Relaxed structures from a DFT study of gaseous RhBr(CO)2; name: bromodicarbonylrhodium

They can include metastable forms and fragments. An ion may have rearranged or come apart. Learned potentials proposed many of the starting structures.

The neutral form of RhBr(CO)2 (1 Br, 2 C, 2 O and 1 Rh atoms, singlet), relaxed in ωB97X-D3(BJ):
6
pbc="F F F"
Rh 0.587 -0.599 0.171
Br 0.189 -2.864 0.755
C -1.137 -0.087 -0.001
O -2.226 0.212 -0.103
C 1.132 1.142 -0.277
O 1.456 2.195 -0.546

The cation of RhBr(CO)2 (1 Br, 2 C, 2 O and 1 Rh atoms, charge +1, doublet), relaxed in ωB97X-D3(BJ):
6
pbc="F F F"
Rh 0.563 -0.507 0.518
Br 0.062 -2.748 0.643
C -1.202 -0.18 0.026
O -2.266 0.005 -0.267
C 1.238 1.245 -0.221
O 1.606 2.185 -0.699

The anion of RhBr(CO)2 (1 Br, 2 C, 2 O and 1 Rh atoms, charge -1, doublet), relaxed in ωB97X-D3(BJ):
6
pbc="F F F"
Rh 0.242 -0.669 0.177
Br 0.939 -3.007 0.8
C -1.428 0.093 -0.021
O -2.376 0.732 -0.191
C 1.123 0.897 -0.24
O 1.5 1.953 -0.524
